Computed properties of Rh2Ni7 (Fmmm)

Rh2Ni7 was modelled from Co2Pt7 (Fmmm; itself a constructed crystal) by replacing Co by Rh, then replacing Pt by Ni.

How was it computed?
The DFT code relaxed the cell in PBEsol, with the DFT code's soft PAW datasets, plane waves to 420 eV, Gaussian smearing of 0.1 eV. A copy was also relaxed with the machine-learned potential SevenNet-l3i5 and r2SCAN.

Computing times, on virtual CPUs of a shared AMD EPYC server
Method | k-points | One run
PBEsol | 9×9×9 | 1.9 min on 1 CPU
r2SCAN | 9×9×9 | 50 s on 2 CPUs
HSE06 | 9×9×9 | 2 min on 16 CPUs
SevenNet-l3i5 | n/a | under 1 s on 1 CPU
PBEsol+DMFT (w2dynamics) | 10×10×10 | not given
One run is the wall time to compute the 9-atom cell from scratch, at fixed geometry with those k-points, plus any analysis of its bands, orbitals and charges, which differs between methods. DMFT's k-points and times are for primitive cells, which can have fewer atoms, and one run covers its bands and all the iterations of its loop.

Bulk Rh2Ni7 was computed with parallel spins. At its relaxed geometry under PBEsol, one antiparallel start ends about 30 meV per magnetic atom higher, and no other order was tried.

Where are the atoms?
The crystal is orthorhombic (Fmmm). Its primitive cell in POSCAR format:
Rh2Ni7
1.0
3.5656 0 0
-1.7828 -5.3473 0
-1.7828 0 -5.2965
Rh Ni
2 7
Direct
0.6636 0.3272 0
0.3364 0.6728 0
0 0 0
0.6695 0 0.3389
0.3305 0 0.6611
0.6643 0.6683 0.6602
0.3357 0.3317 0.3398
0.996 0.3317 0.6602
0.004 0.6683 0.3398

What does the calculation predict?
Property | Method and value
Formation energy (eV/atom) | PBEsol gives 0.035, SevenNet-l3i5 gives 0.044, r2SCAN gives 0.013
Spin moment per atom (μB) | PBEsol gives 0.69, r2SCAN gives 0.83
Volume per atom (Å³) | PBEsol gives 11.22, SevenNet-l3i5 gives 11.71, r2SCAN gives 11.41
Bulk modulus (GPa) | SevenNet-l3i5 gives 223, r2SCAN gives 224

It has no band gap in PBEsol, and the states at the Fermi level are mainly Ni d and Rh d. The hybrid HISS in a DFT program has no result, as its relaxation didn't settle in 14 steps. Dynamical mean-field theory (PBEsol+DMFT in w2dynamics; U = 8.5 eV and J = 0.93 eV on Ni d; U = 4.5 eV and J = 0.67 eV on Rh d) describes the paramagnet at 600 K. Such results depend on U and J. The paramagnet is a Fermi liquid. It has a mass enhancement of 1.9 and no large unscreened d moment.

What is known of its stability?
At 0 K, r2SCAN finds no imaginary vibration at the zone centre. In PBEsol it is unstable against its elements.